Relaxed structures: amorphous SiO2/HfO2 with an oxide layer of 50% Al and 50% Th

Each slab has the added oxide between SiO2 below and HfO2 above. Learned potentials melted, quenched and relaxed it. DFT then relaxed only its middle, for up to 12 steps.

A slab (Al4Hf24O110Si24Th4), relaxed in r2SCAN:
166
Lattice="10.5 0 0 0 10.5 0 0 0 29" pbc="T T F"
O 9.98 6.447 5.116
O 8.835 9.25 5.137
O 8.344 1.584 5.544
O 1.002 4.284 5.463
Si 9.176 7.733 5.755
O 4.013 0.08 5.918
O 3.7 4.014 5.88
O 8.813 4.104 5.858
O 7.734 7.048 5.947
O 5.351 8.254 5.911
O 2.123 1.965 5.983
Si 10.143 5.045 5.957
Si 8.335 0.041 6.066
O 6.27 3.27 6.128
Si 2.203 3.553 6.288
O 1.362 9.98 6.342
Si 7.845 2.907 6.379
O 6.756 10.362 6.405
O 5.545 5.747 6.498
Si 5.262 9.753 6.534
Si 2.582 0.539 6.57
Si 6.294 7.138 6.628
Si 5.084 4.227 6.696
O 10.095 8.07 7.051
O 9.394 0.018 7.321
Si 0.196 9.522 7.407
O 10.331 5.324 7.559
O 1.98 3.914 7.876
O 7.871 2.614 7.994
O 4.989 9.603 8.121
O 2.798 0.661 8.17
O 6.611 7.559 8.175
O 4.756 4.007 8.266
Si 0.583 4.335 8.606
O 10.26 2.956 8.778
Si 5.308 8.174 8.942
O 0.914 9.46 8.856
O 4.329 6.814 8.986
Si 8.765 2.795 9.319
Si 4.75 5.232 9.406
Si 2.197 10.264 9.4
O 6.302 5.356 9.8
O 0.874 5.074 10.032
O 8.711 1.479 10.19
O 8.49 4.166 10.166
O 3 8.994 10.163
O 5.911 8.588 10.37
O 1.85 0.828 10.569
Si 7.589 5.381 10.726
O 8.116 6.928 10.659
O 4.035 4.833 10.794
O 8.39 9.515 10.927
Si 7.351 8.311 11.061
O 4.295 1.142 11.383
Si 8.565 0.549 11.499
Si 0.903 5.509 11.601
Si 2.688 8.27 11.63
O 1.553 7.072 11.652
Si 2.825 0.81 11.862
O 7.247 1.043 12.24
O 7.178 5.108 12.301
O 9.991 5.332 12.332
O 9.89 0.576 12.42
O 3.988 7.612 12.368
Al 5.595 1.341 12.535
O 1.875 4.449 12.475
O 2.45 9.741 12.508
O 6.833 8.198 12.61
Th 4.684 4.917 12.915
O 2.304 1.842 13.043
O 5.458 2.948 13.3
Al 8.632 5.01 13.427
O 5.095 0.131 13.66
Si 1.918 3.356 13.728
Hf 4.955 8.778 13.814
Al 7.781 8.011 14.033
Th 0.52 0.235 14.252
O 8.624 6.546 14.31
O 8.364 3.693 14.541
O 8.757 9.361 14.486
O 0.662 2.859 14.584
O 3.094 4.111 14.585
O 6.356 7.891 15.074
O 0.826 8.648 15.137
O 5.311 5.314 15.242
O 3.665 8.491 15.156
O 9.448 1.035 15.615
Th 6.323 2.519 15.668
O 6.95 0.416 15.762
O 4.314 1.679 15.866
Si 8.398 10.277 15.862
Hf 9.71 3.299 16.157
Al 6.147 6.561 16.232
O 2.075 0.373 16.276
Th 9.752 7.204 16.328
O 10.369 5.112 16.367
Hf 2.313 8.688 16.525
Hf 3.717 4.859 16.692
Si 3.069 1.558 16.849
O 2.677 6.643 16.932
O 8.826 9.251 17.009
O 2.614 3.129 17.172
O 7.899 3.399 17.176
O 7.625 6.533 17.229
O 5.252 3.729 17.556
O 10.452 2.298 17.721
O 5.12 6.52 17.657
O 0.641 8.192 17.789
O 3.43 8.925 18.27
O 3.451 1.21 18.422
O 6.699 1.326 18.375
O 6.587 8.991 18.506
O 3.192 5.018 18.82
Hf 6.888 3.106 18.964
Hf 3.374 6.973 19.014
Hf 6.838 7.224 19.01
Hf 3.363 3.145 19.34
Hf 10.354 1.608 19.477
Hf 10.399 8.845 19.537
O 9.084 10.432 19.62
O 1.188 10.454 19.6
Hf 6.951 10.427 19.739
Hf 3.263 10.161 19.796
O 8.671 7.624 19.903
O 8.567 2.533 20.006
O 1.627 2.507 20.067
O 5.172 2.813 20.069
O 5.072 7.309 20.066
O 1.746 7.748 20.061
O 5.081 0.063 20.314
O 3.375 3.805 21.663
O 6.88 3.81 21.665
O 10.377 3.807 21.66
O 3.39 9.059 21.671
O 6.886 9.061 21.675
O 10.381 9.056 21.672
O 3.381 1.283 21.86
O 6.882 1.287 21.867
O 10.382 1.282 21.854
O 3.381 6.536 21.858
O 6.881 6.537 21.865
O 10.381 6.535 21.858
Hf 1.63 2.401 22.145
Hf 8.633 2.402 22.148
Hf 5.13 2.401 22.151
Hf 1.632 7.652 22.153
Hf 5.133 7.653 22.157
Hf 8.633 7.655 22.158
Hf 3.378 5.066 23.244
Hf 6.88 5.066 23.249
Hf 10.379 5.065 23.243
Hf 3.383 10.318 23.252
Hf 6.883 10.319 23.256
Hf 10.383 10.319 23.25
O 1.628 3.776 23.613
O 5.128 3.776 23.619
O 8.63 3.777 23.617
O 1.635 9.027 23.622
O 5.133 9.029 23.627
O 8.633 9.028 23.63
O 1.629 0.969 23.676
O 5.13 0.969 23.681
O 8.636 0.97 23.678
O 1.63 6.215 23.674
O 5.127 6.215 23.68
O 8.632 6.216 23.678

A slab (Al4Hf24O110Si24Th4), relaxed in r2SCAN:
166
Lattice="10.5 0 0 0 10.5 0 0 0 29" pbc="T T F"
O 6.786 10.088 5.238
O 9.535 0.22 5.443
O 4.285 0.281 5.431
O 1.712 0.873 5.366
O 4.627 8.132 5.497
O 4.343 5.45 5.745
O 7.779 2.079 5.797
O 3.583 2.873 5.79
O 2.183 6.984 5.812
Si 5.308 9.598 5.848
Si 8.001 0.454 5.976
Si 3.167 1.306 5.999
O 9.868 6.897 6.122
Si 0.483 0.132 6.178
Si 3.774 6.914 6.209
O 8.024 4.979 6.389
O 0.832 9.074 6.451
Si 4.42 4.039 6.572
Si 0.841 7.464 6.6
Si 7.532 3.424 6.721
O 5.934 3.531 6.779
Si 8.569 6.41 7.011
O 7.524 7.674 7.253
O 5.565 9.463 7.445
O 7.997 10.326 7.505
O 0.487 0.898 7.624
O 3.092 1.121 7.604
O 3.866 6.94 7.853
Si 7.041 9.083 8.007
O 8.294 2.97 8.072
O 3.903 4.361 8.087
O 1.005 6.893 8.124
O 9.058 6.115 8.522
Si 1.804 0.98 8.569
Si 3.947 5.738 8.96
O 0.468 4.644 9.222
Si 0.021 6.187 9.186
O 1.7 2.329 9.455
O 5.462 5.993 9.493
O 6.771 8.553 9.534
O 2.21 10.292 9.533
Si 8.238 2.708 9.732
Si 0.698 3.367 10.112
O 2.782 5.716 10.055
O 7.447 1.374 10.282
Si 6.199 7.205 10.3
O 9.783 2.608 10.365
O 7.598 3.985 10.494
O 10.499 6.813 10.674
O 0.193 9.413 10.774
O 7.486 6.48 10.943
Si 1.755 9.825 11
O 2.603 8.465 11.233
O 4.114 3.828 11.313
Si 2.886 4.835 11.424
O 5.037 7.592 11.366
O 1.472 3.902 11.523
Si 10.257 8.109 11.631
Si 7.679 5.079 11.695
Si 6.84 0.956 11.793
O 5.492 0.064 11.924
O 8.7 8.287 11.969
O 1.828 0.488 12.135
Si 3.603 7.603 12.136
O 6.526 2.332 12.532
Al 5.392 3.593 12.461
O 9.056 4.814 12.55
O 3.107 6.05 12.517
O 8.03 0.176 12.665
O 6.413 5.023 12.732
O 0.578 8.195 13.023
Si 7.982 9.102 13.149
Th 0.847 2.013 13.411
Al 5.095 9.633 13.373
O 3.858 8.373 13.52
O 6.521 8.636 13.521
O 4.575 3.686 13.976
Si 9.317 4.49 14.152
O 8.936 2.882 14.384
O 8.868 8.713 14.486
Al 0.124 9.095 14.451
O 10.447 0.379 14.644
O 0.396 4.376 14.607
O 2.271 2.155 14.891
O 8.466 5.619 14.943
O 5.006 10.453 14.96
Th 5.347 5.653 15.086
Th 4.421 2.274 15.667
O 0.423 8.091 15.841
O 7.471 0.304 15.921
Hf 8.866 1.595 15.927
O 6.263 3.953 15.939
O 6.496 7.755 15.944
Al 6.197 9.605 16.023
O 3.517 4.45 16.072
Hf 8.961 7.253 16.058
Th 1.446 4.315 16.826
O 0.035 1.918 17.112
O 10.354 6.201 17.226
O 8.332 8.591 17.448
O 2.713 2.34 17.549
O 8.164 2.716 17.451
O 5.327 5.936 17.509
O 2.48 6.242 17.627
O 2.645 9.474 17.616
O 7.878 5.911 17.676
O 5.543 9.433 17.72
O 5.374 2.349 17.832
Hf 1.236 7.856 17.806
O 0.136 9.697 17.891
Hf 6.631 4.079 17.953
Hf 1.467 0.718 18.063
Hf 6.551 7.554 18.066
O -0.001 4.16 18.834
Hf 9.389 2.419 19.138
Hf 9.373 5.829 19.107
Hf 3.909 5.952 19.112
Hf 4 9.306 19.113
Hf 3.944 2.678 19.203
Hf 9.153 9.363 19.176
O 5.225 4.31 19.421
O 10.444 7.601 19.351
O 8.204 0.658 19.542
O 5.128 7.607 19.484
O 3.127 0.705 19.556
O 0.399 1.139 19.605
O 8.018 4.147 19.619
O 2.709 4.252 19.562
O 2.653 7.795 19.598
O 7.881 7.713 19.685
O 3.919 2.471 21.284
O 9.17 2.467 21.28
O 3.92 5.969 21.283
O 9.169 5.965 21.281
O 3.919 9.468 21.283
O 9.169 9.465 21.281
O 1.391 2.467 21.479
O 6.642 2.466 21.478
O 1.392 5.968 21.478
O 6.64 5.966 21.476
O 1.391 9.468 21.479
O 6.64 9.466 21.476
Hf 2.504 0.718 21.767
Hf 7.754 0.716 21.763
Hf 2.504 4.219 21.767
Hf 7.755 4.216 21.763
Hf 2.505 7.718 21.766
Hf 7.754 7.717 21.764
Hf 5.169 2.466 22.868
Hf 10.417 2.466 22.867
Hf 5.168 5.966 22.867
Hf 10.416 5.965 22.866
Hf 5.168 9.465 22.868
Hf 10.418 9.465 22.867
O 3.87 0.72 23.241
O 9.119 0.719 23.238
O 3.87 4.223 23.243
O 9.12 4.218 23.239
O 3.871 7.719 23.242
O 9.12 7.717 23.238
O 1.062 0.716 23.291
O 6.312 0.716 23.289
O 1.061 4.216 23.289
O 6.312 4.215 23.289
O 1.062 7.717 23.291
O 6.313 7.715 23.287

A slab (Al4Hf24O110Si24Th4), relaxed in r2SCAN:
166
Lattice="10.5 0 0 0 10.5 0 0 0 29" pbc="T T F"
O 10.209 9.089 5.282
O 5.078 9.391 5.347
O 7.659 10.104 5.273
O 9.969 1.146 5.37
O 5.818 1.536 5.387
O 4.571 6.675 5.463
O 2.568 8.235 5.483
O 1.618 2.688 5.633
Si 6.171 0 5.848
O 4.926 4.071 5.834
Si 9.177 10.267 5.803
O 2.42 5.132 5.874
Si 4.148 8.184 5.937
O 7.561 3.459 6.022
Si 1.2 8.951 5.997
O 1.77 10.483 6.008
Si 0.911 1.338 6.139
Si 6.017 2.934 6.227
Si 4.015 5.354 6.252
Si 1.333 4.062 6.467
O 10.188 4.301 6.474
Si 8.727 3.839 7.111
O 0.701 8.116 7.301
O 9.097 10.41 7.443
O 6.209 0.022 7.479
O 4.386 8.223 7.56
O 0.667 1.459 7.739
O 5.759 2.565 7.797
O 4.184 5.686 7.861
O 1.819 3.884 7.989
O 8.077 5.046 7.973
O 8.884 2.545 8.085
Si 9.695 1.157 8.329
Si 5.887 1.155 8.588
Si 4.749 7.035 8.62
O 6.361 6.863 8.83
Si 0.97 7.788 8.835
O 1.164 6.195 9.088
O 4.39 0.525 9.188
Si 7.435 5.722 9.31
O 2.161 9.018 9.276
Si 1.386 4.589 9.377
O 7.022 1.169 9.71
O 10.243 8.319 9.733
O 0.22 3.504 9.767
Si 2.982 10.419 9.844
O 9.944 1.009 9.93
O 2.015 1.243 9.901
O 4.134 7.116 10.097
O 6.81 4.543 10.229
O 8.556 6.436 10.252
Si 0.661 2.013 10.373
O 2.261 4.509 10.752
Si 9.26 7.74 10.882
Si 6.695 1.188 11.299
O 5.645 2.489 11.473
O 8.317 8.833 11.506
O 3.134 10.06 11.451
Si 6.08 4.098 11.615
O 4.786 5.069 11.745
Si 4.423 6.662 11.656
O 5.751 10.454 11.716
O 0.917 2.444 11.916
Si 1.546 3.96 12.133
O 10.388 7.348 12.084
O 7.987 1.109 12.238
O 5.662 7.449 12.307
O 3.043 7.096 12.418
O 0.268 4.868 12.544
Th 1.815 8.829 12.821
Al 8.333 9.976 12.812
O 7.005 4.02 12.918
Hf 4.471 0.606 13.112
O 2.603 3.837 13.333
Si 10.333 6.212 13.311
O 10.054 9.947 13.395
O 2.655 1.039 13.683
Al 5.74 8.384 13.742
O 8.905 6.247 14.014
O 4.198 9.316 13.998
O 7.141 9.453 14.085
Al 6.699 3.052 14.342
O 5.63 1.613 14.363
O 0.972 6.726 14.374
Hf 2.147 2.59 14.797
O 0.385 1.501 14.938
Si 0.037 10.393 14.907
O 1.394 9.463 15.071
O 8.005 2.24 15.233
O 5.527 7.379 15.194
O 0.713 4.091 15.298
O 6.042 4.39 15.333
Th 7.488 6.377 15.733
Al 1.345 5.666 15.795
O 9.288 10.329 15.906
O 3.13 5.895 16.002
Hf 9.776 2.84 16.147
O 3.53 2.914 16.138
Th 7.141 0.29 16.28
Th 3.494 8.349 16.254
Hf 4.487 4.516 16.56
O 8.665 4.559 16.607
O 7.592 8.403 16.897
O 5.06 9.814 16.952
O 0.743 6.107 17.349
O 0.81 2.543 17.429
O 6.27 5.555 17.65
O 6.034 2.595 17.814
O 8.782 2.174 17.909
O 2.48 9.428 17.863
Hf 7.69 3.88 18.247
O 4.272 7.586 18.409
O 9.782 9.58 18.497
O 4.022 4.477 18.64
Hf 8.149 8.536 18.741
O 8.872 6.734 18.848
O 6.873 10.26 18.848
Hf 5.019 9.575 18.987
Hf 0.105 2.565 19.225
Hf 0.134 5.88 19.2
Hf 1.048 9.489 19.178
Hf 4.811 2.712 19.325
Hf 5.243 6.104 19.295
O 4.254 0.832 19.413
O 9.268 4.181 19.416
O 1.176 0.868 19.838
O 1.257 4.165 19.792
O 1.209 7.583 19.829
O 6.433 7.754 19.8
O 6.348 4.184 19.858
O 5.248 2.458 21.433
O 10.498 2.456 21.429
O 0.003 5.959 21.432
O 5.252 5.957 21.432
O 0.001 9.461 21.432
O 5.251 9.46 21.433
O 2.526 2.458 21.631
O 7.777 2.457 21.628
O 2.53 5.956 21.63
O 7.779 5.957 21.627
O 2.529 9.458 21.63
O 7.778 9.458 21.636
Hf 1.416 0.706 21.915
Hf 6.666 0.707 21.918
Hf 1.416 4.207 21.916
Hf 6.665 4.207 21.916
Hf 1.418 7.707 21.916
Hf 6.667 7.707 21.917
Hf 4.001 2.457 23.02
Hf 9.253 2.456 23.016
Hf 4.004 5.956 23.019
Hf 9.252 5.956 23.017
Hf 4.003 9.457 23.018
Hf 9.255 9.456 23.02
O 0.051 0.708 23.389
O 2.858 0.708 23.442
O 5.299 0.709 23.391
O 8.11 0.709 23.444
O 0.048 4.207 23.387
O 2.857 4.208 23.445
O 5.299 4.206 23.389
O 8.107 4.207 23.44
O 0.05 7.708 23.388
O 2.859 7.708 23.441
O 5.3 7.705 23.39
O 8.109 7.704 23.443

A slab (Al4Hf24O110Si24Th4), relaxed in r2SCAN:
166
Lattice="10.5 0 0 0 10.5 0 0 0 30" pbc="T T F"
O 7.376 3.233 5.385
O 6.539 0.26 5.794
Si 7.037 1.801 6.171
O 9.09 5.178 6.286
O 6.461 5.6 6.34
Si 7.638 4.477 6.426
O 8.537 1.467 6.698
O 4.227 7.091 6.799
O 10.352 9.984 6.755
O 5.668 2.308 6.91
O 6.605 8.215 6.858
O 0.634 2.072 6.979
O 10.481 7.232 7.014
Si 6.073 9.755 7.01
O 4.453 9.65 7.147
Si 5.798 6.813 7.169
Si 9.944 0.983 7.285
O 2.06 8.692 7.28
O 3.15 3.108 7.376
O 0.946 4.693 7.387
Si 10.15 5.696 7.411
Si 0.469 8.68 7.531
Si 3.575 8.362 7.617
Si 1.544 3.213 7.716
O 7.687 3.846 7.924
Si 4.573 2.698 8.036
O 6.627 10.364 8.426
O 5.784 6.479 8.776
O 9.738 0.863 8.886
O 9.519 5.755 8.904
O 4.537 1.378 8.992
O 5.279 3.87 8.951
O 0.088 8.867 9.113
O 3.736 7.984 9.206
O 1.504 2.949 9.304
Si 6.876 3.673 9.309
Si 5.978 0.838 9.558
O 6.959 2.116 9.797
Si 10.167 10.249 9.937
Si 4.803 7.026 9.98
Si 9.261 4.787 10.201
O 9.77 3.245 10.293
O 7.647 4.648 10.339
Si 0.66 2.419 10.581
O 0.679 0.764 10.768
O 4.036 5.889 10.839
O 8.878 9.927 10.836
O 5.753 0.065 10.941
O 5.633 7.932 11.04
O 9.917 5.534 11.46
Si 5.769 9.283 11.911
O 1.151 2.903 12.043
O 5.872 4.651 12.199
Si 4.353 5.12 12.26
O 9.459 7.931 12.286
Si 8.74 9.363 12.346
O 3.463 3.756 12.442
Si 9.571 6.423 12.739
O 7.174 9.208 12.722
O 4.61 9.487 13.01
Si 2.181 3.239 13.256
Al 7.085 4.539 13.37
O 9.528 10.267 13.387
O 8.189 5.934 13.461
O 4.033 6.006 13.569
O 7.513 2.877 13.816
O 10.04 3.786 13.904
O 0.251 6.369 13.869
O 2.225 9.033 14.123
O 2.229 1.915 14.189
Si 3.786 9.273 14.375
Th 9.75 1.635 14.498
O 1.875 4.42 14.461
Si 0.298 4.94 14.711
O 6.348 4.906 15.01
O 4.397 8.056 15.296
O 3.981 0.017 15.484
Hf 6.478 2.825 15.523
O 4.45 3.054 15.452
Al 3.31 1.692 15.587
O 7.84 1.031 15.711
Th 3.894 5.596 15.718
O 9.229 8.159 15.79
Th 0.899 8.539 15.796
Th 7.795 6.644 15.868
O 9.861 5.265 16.015
O 0.484 0.258 16.094
O 1.892 6.384 16.365
O 10.19 2.626 16.48
O 6.593 9.403 16.76
Si 7.133 0.379 17.02
O 7.624 3.557 16.968
O 5.752 6.839 17.071
O 5.954 1.542 17.174
O 2.518 1.953 17.156
Hf 4.678 8.859 17.211
Al 0.739 1.519 17.41
O 2.715 8.401 17.496
Hf 9.521 4.041 17.766
O 8.342 6.036 18.116
O 3.534 5.474 18.358
O 7.826 0.478 18.502
O 0.392 5.52 18.646
Hf 2.078 6.803 18.648
O 4.182 10.42 18.596
O 1.185 0.404 18.739
Hf 6.737 2.799 18.737
O 5.871 4.564 18.66
O 0.46 2.923 18.785
Hf 6.449 6.49 19.039
Hf 3.047 1.562 19.117
O 0.166 8.063 19.068
O 5.256 8.152 19.149
O 8.454 3.388 19.387
Al 9.487 6.747 19.381
O 4.846 2.524 19.625
O 7.982 7.839 19.782
Hf 4.19 4.466 20.09
O 2.541 8.269 20.141
Hf 0.907 9.607 20.192
Hf 7.803 9.769 20.215
O 2.542 3.143 20.288
Hf 0.798 4.268 20.307
Hf 4.235 9.388 20.349
O 2.356 5.617 20.618
O 6.02 10.492 20.744
O 9.573 10.467 20.715
O 2.659 0.301 20.757
O 9.719 5.698 20.783
O 5.662 5.824 20.751
O 0.76 4.335 22.398
O 4.254 4.336 22.396
O 7.757 4.34 22.392
O 0.755 9.586 22.395
O 4.263 9.588 22.393
O 7.754 9.588 22.395
O 0.756 1.611 22.595
O 4.26 1.611 22.588
O 7.758 1.616 22.579
O 0.76 6.861 22.59
O 4.257 6.863 22.586
O 7.757 6.864 22.587
Hf 2.507 0.499 22.878
Hf 6.01 0.496 22.877
Hf 9.505 0.498 22.878
Hf 2.508 5.746 22.882
Hf 6.006 5.748 22.877
Hf 9.507 5.75 22.878
Hf 0.757 3.084 23.982
Hf 4.259 3.081 23.979
Hf 7.757 3.082 23.974
Hf 0.758 8.332 23.978
Hf 4.259 8.332 23.977
Hf 7.756 8.333 23.979
O 6.006 4.373 24.348
O 9.506 4.376 24.349
O 2.508 9.626 24.346
O 9.502 9.626 24.35
O 2.509 1.933 24.405
O 6.012 1.931 24.402
O 9.502 1.935 24.405
O 2.507 4.374 24.356
O 2.509 7.185 24.405
O 6.006 7.182 24.404
O 9.507 7.184 24.404
O 6.007 9.625 24.353

A slab (Al4Hf24O110Si24Th4), relaxed in r2SCAN:
166
Lattice="10.5 0 0 0 10.5 0 0 0 29" pbc="T T F"
O 6.931 1.698 5.118
O 6.355 4.455 5.348
O 7.755 9.486 5.342
O 8.863 3.273 5.467
O 6.727 7.056 5.617
O 9.401 7.14 5.705
Si 7.271 3.165 5.762
Si 6.895 0.259 5.92
O 5.298 10.439 5.922
O 0.881 2.665 5.955
O 4.234 6.1 6.032
Si 8.002 7.991 6.004
Si 5.842 5.8 6.163
O 1.516 6.285 6.171
O 3.029 1.208 6.54
Si 10.006 3.238 6.604
O 3.01 3.944 6.562
Si 10.464 6.344 6.711
Si 2.876 5.554 6.756
Si 2.219 2.569 6.874
O 10.113 4.796 7.05
Si 4.367 0.51 7.125
O 7.133 3.147 7.375
O 7.339 0.576 7.478
O 8.03 8.326 7.588
O 6.109 5.636 7.75
O 9.803 2.257 7.923
O 5.075 1.674 8.028
O 10.271 7.116 8.135
O 4.183 9.731 8.087
Si 6.678 1.872 8.245
O 2.779 5.827 8.355
O 1.797 2.549 8.454
Si 8.895 7.682 8.793
Si 0.391 2.073 9.123
Si 6.239 6.41 9.174
O 5.345 7.766 9.355
Si 4.051 8.793 9.386
O 7.84 6.666 9.497
O 2.654 7.99 9.457
O 0.211 0.554 9.627
O 7.098 2.028 9.768
Si 2.266 6.428 9.775
O 9.483 8.728 9.89
O 0.25 3.113 10.326
O 5.795 5.332 10.28
O 0.814 6.022 10.392
O 4.007 9.78 10.703
Si 10.394 9.84 10.659
O 3.277 5.9 10.928
O 1.356 9.387 11.239
Si 7.202 2.287 11.364
O 8.511 3.151 11.708
Th 10.206 4.551 11.711
Si 2.717 10.151 11.731
Si 5.944 4.901 11.803
O 2.412 1.225 11.867
O 6.018 3.299 11.894
O 9.482 10.254 11.935
O 6.866 0.914 12.126
O 7.281 5.601 12.42
Si 3.116 5.503 12.49
O 2.254 4.077 12.605
O 4.718 5.182 12.854
Al 2.662 2.391 13.126
O 3.403 9.626 13.11
O 10.319 1.758 13.315
O 7 8.108 13.276
Th 5.742 9.975 13.297
O 2.562 6.683 13.377
Si 9.86 0.148 13.471
O 4.257 2.148 13.736
Si 7.542 6.649 13.671
O 9.162 6.416 13.905
O 0.587 9.766 13.992
O 10.375 4.195 14.229
O 8.603 0.098 14.511
Si 0.141 2.616 14.645
O 1.761 2.359 14.842
Th 2.051 8.373 14.931
Th 5.458 3.395 14.951
O 6.745 6.079 14.957
Si 10.036 5.63 15.103
O 6.146 0.748 15.179
O 4.583 8.672 15.232
O 0.844 6.421 15.448
O 4.443 5.309 15.741
O 9.774 2.13 15.864
Hf 5.415 7.079 16.135
O 3.265 0.28 16.22
Hf 8.135 0.921 16.316
O 7.26 2.906 16.255
O 9.091 5.168 16.305
Al 2.533 1.845 16.465
O 6.709 8.834 16.532
O 3.891 2.986 16.565
Hf 5.103 10.249 16.624
O 0.971 8.847 16.757
O 3.495 7.105 17.342
Hf 3.247 4.881 17.351
O 1.527 4.013 17.51
Hf 8.363 3.917 17.628
O 6.422 0.902 17.756
O 8.881 10.053 17.829
O 1.58 1.561 17.95
O 6.063 6.891 18.015
O 9.207 2.146 18.183
O 9.037 7.425 18.201
Hf 7.365 8.514 18.426
Hf 0.216 8.653 18.49
Al 0.496 2.981 18.55
O 4.96 9.453 18.583
Al 3.667 8.188 18.781
O 9.954 4.441 18.935
O 4.347 4.626 18.915
O 7.378 4.833 19.05
O 2.292 9.217 19.074
Hf 2.003 0.611 19.714
Hf 5.775 0.708 19.703
Hf 8.96 0.76 19.671
Hf 5.659 5.834 19.73
Hf 9.18 6.072 19.754
O 0.118 10.122 19.837
O 7.373 9.897 19.919
O 3.879 1.417 20.013
O 0.278 7.232 20.069
O 4.183 7.239 20.134
O 7.301 1.964 20.196
O 0.468 2.106 20.151
O 7.381 7.173 20.195
O 2.137 0.748 21.828
O 5.64 0.749 21.828
O 9.136 0.743 21.826
O 2.132 5.997 21.826
O 5.638 5.999 21.823
O 9.141 5.992 21.824
O 2.138 3.273 22.017
O 5.637 3.275 22.014
O 9.137 3.268 22.02
O 2.138 8.523 22.018
O 5.637 8.525 22.015
O 9.139 8.52 22.017
Hf 0.388 2.155 22.309
Hf 3.887 2.158 22.309
Hf 7.386 2.155 22.31
Hf 0.387 7.403 22.31
Hf 3.886 7.409 22.307
Hf 7.386 7.407 22.305
Hf 2.137 4.741 23.408
Hf 5.638 4.742 23.405
Hf 9.138 4.74 23.409
Hf 2.138 9.99 23.41
Hf 5.638 9.991 23.409
Hf 9.137 9.989 23.409
O 0.385 0.78 23.78
O 3.888 0.783 23.78
O 7.388 0.782 23.784
O 0.389 3.59 23.835
O 3.888 3.592 23.835
O 7.384 3.592 23.835
O 0.385 6.031 23.785
O 3.886 6.033 23.776
O 7.387 6.034 23.776
O 0.388 8.839 23.836
O 3.889 8.841 23.836
O 7.386 8.841 23.832
